Relaxed structures: Fm-3m Ag(111) on P63/mmc BN(0001)

3 cells of Ag(111) on 4 of BN(0001), with [11-2] along [11-20]; the film is strained by +0.1% and +0.1% in the plane and +0.1% along its normal. The learned potential PET-MAD placed the film on the substrate, for up to three pairs of terminations. DFT then relaxed up to 6 Å on each side of the interface, with the rest of the substrate held and the rest of the film rigid, and the same atoms of each slab alone.

The interface (Ag15B24N24), relaxed in r2SCAN+rVV10:
63
Lattice="5.0046 0 0 -2.5023 4.3341 0 0 0 43.2" pbc="T T F"
N 1.268 0.723 6.963
N 3.77 0.723 6.963
B 0.017 1.445 6.964
B 2.519 1.445 6.964
N 0.016 2.89 6.963
N 2.519 2.89 6.963
B -1.234 3.612 6.964
B 1.268 3.612 6.964
B 1.242 0.713 10.287
B 3.744 0.713 10.287
N -0.01 1.436 10.287
N 2.493 1.436 10.287
B -0.01 2.88 10.287
B 2.493 2.88 10.287
N -1.261 3.603 10.287
N 1.241 3.603 10.287
N 1.251 0.722 13.655
N 3.753 0.722 13.655
B 0 1.445 13.655
B 2.502 1.445 13.655
N 0 2.889 13.655
N 2.502 2.889 13.655
B -1.251 3.612 13.655
B 1.251 3.612 13.655
B 1.251 0.722 16.891
B 3.753 0.722 16.891
N 0 1.445 16.891
N 2.502 1.445 16.891
B 0 2.889 16.891
B 2.502 2.889 16.891
N -1.251 3.612 16.891
N 1.251 3.612 16.891
N 1.262 0.738 20.24
N 3.764 0.738 20.24
B 0.011 1.461 20.24
B 2.513 1.46 20.24
N 0.011 2.905 20.24
N 2.513 2.905 20.241
B -1.24 3.628 20.24
B 1.262 3.628 20.24
B 1.264 0.749 23.529
B 3.765 0.747 23.531
N 0.011 1.47 23.525
N 2.514 1.471 23.527
B 0.011 2.915 23.531
B 2.514 2.915 23.532
N -1.24 3.638 23.526
N 1.262 3.637 23.529
Ag 0.936 0.168 26.829
Ag 3.437 1.617 26.828
Ag 0.94 3.062 26.825
Ag 2.607 0.17 29.179
Ag 0.104 1.615 29.176
Ag 2.606 3.06 29.182
Ag 4.275 0.172 31.527
Ag 1.773 1.617 31.527
Ag -0.729 3.061 31.527
Ag 0.94 0.169 33.877
Ag 3.443 1.613 33.877
Ag 0.94 3.058 33.877
Ag 2.608 0.172 36.237
Ag 0.106 1.616 36.237
Ag 2.608 3.061 36.237

The strained slab of Fm-3m Ag(111) alone (Ag15), relaxed in r2SCAN+rVV10:
15
Lattice="5.0046 0 0 -2.5023 4.3341 0 0 0 23.04" pbc="T T F"
Ag 0.939 0.175 6.813
Ag 3.44 1.619 6.812
Ag 0.937 3.062 6.811
Ag 2.61 0.17 9.175
Ag 0.106 1.616 9.176
Ag 2.608 3.061 9.172
Ag 4.275 0.172 11.52
Ag 1.773 1.617 11.52
Ag -0.729 3.061 11.52
Ag 0.94 0.169 13.869
Ag 3.443 1.613 13.869
Ag 0.94 3.058 13.869
Ag 2.608 0.172 16.229
Ag 0.106 1.616 16.229
Ag 2.608 3.061 16.229
